Relaxed structures: Fm-3m NdTe(100) on Fm-3m NbN(100)

1 cell of NdTe(100) on 2 of NbN(100), with [01-1] along [001]; the film is strained by −1.7% and −1.7% in the plane and +0.5% along its normal. The learned potential PET-MAD placed the film on the substrate, for up to three pairs of terminations. DFT then relaxed up to 6 Å on each side of the interface, with the rest of the substrate held and the rest of the film rigid, and the same atoms of each slab alone.

The interface (12 N, 12 Nb, 4 Nd and 4 Te atoms), relaxed in r2SCAN+rVV10:
32
Lattice="3.1143 3.1143 0 -3.1143 3.1143 0 0 0 38.4" pbc="T T F"
N -3.106 3.116 6.91
N 0.008 3.116 6.91
Nb -1.551 1.558 7.186
Nb -1.551 4.672 7.186
Nb 0.001 0.001 9.108
Nb 0.001 3.116 9.108
N -1.556 1.559 9.296
N 1.558 1.559 9.296
N 0 0 11.461
Nb -1.557 1.557 11.461
Nb 1.557 1.557 11.461
N 0 3.114 11.461
Nb 0.187 3.01 13.579
Nb 2.958 3.017 13.591
N -1.54 4.41 13.646
N -1.551 1.607 13.722
N -0.005 0.076 15.805
N 0.006 3.115 15.806
Nb -1.521 4.706 15.816
Nb -1.583 1.603 15.972
Nb 0.001 3.108 17.894
Nb 0.052 6.166 17.889
N -1.55 4.661 18.063
N 1.591 4.629 18.354
Nd 1.667 4.555 20.787
Te -1.441 4.549 21.285
Te 1.692 4.526 24.307
Nd -1.421 4.526 24.431
Te -1.425 4.522 27.465
Nd 1.689 4.522 27.692
Nd -1.43 4.53 30.571
Te 1.685 4.529 31.082

The slab of Fm-3m NbN(100) alone (12 N and 12 Nb atoms), relaxed in r2SCAN+rVV10:
24
Lattice="3.1143 3.1143 0 -3.1143 3.1143 0 0 0 25.6" pbc="T T F"
N -3.106 3.116 7.157
N 0.008 3.116 7.157
Nb -1.551 1.558 7.432
Nb -1.551 4.672 7.432
Nb 0.001 0.001 9.355
Nb 0.001 3.116 9.355
N -1.556 1.559 9.542
N 1.558 1.559 9.542
N 0 0 11.708
Nb -1.557 1.557 11.708
Nb 1.557 1.557 11.708
N 0 3.114 11.708
Nb 0.003 3.275 13.85
Nb 0.004 6.07 13.85
N -1.409 1.563 13.915
N 1.416 1.554 13.916
Nb 1.554 1.684 16.129
N -2.984 3.123 16.054
N -0.133 3.11 16.053
Nb 1.557 4.548 16.127
Nb 0.036 3.12 18.11
Nb 3.09 3.115 18.112
N -1.551 1.574 18.446
N -1.552 4.661 18.447

The strained slab of Fm-3m NdTe(100) alone (4 Nd and 4 Te atoms), relaxed in r2SCAN+rVV10:
8
Lattice="3.1143 3.1143 0 -3.1143 3.1143 0 0 0 24" pbc="T T F"
Te -1.459 4.539 6.839
Nd 1.655 4.539 7.545
Nd -1.459 4.538 10.075
Te 1.655 4.538 10.63
Te -1.46 4.535 13.527
Nd 1.654 4.535 13.754
Nd -1.466 4.543 16.633
Te 1.649 4.542 17.145
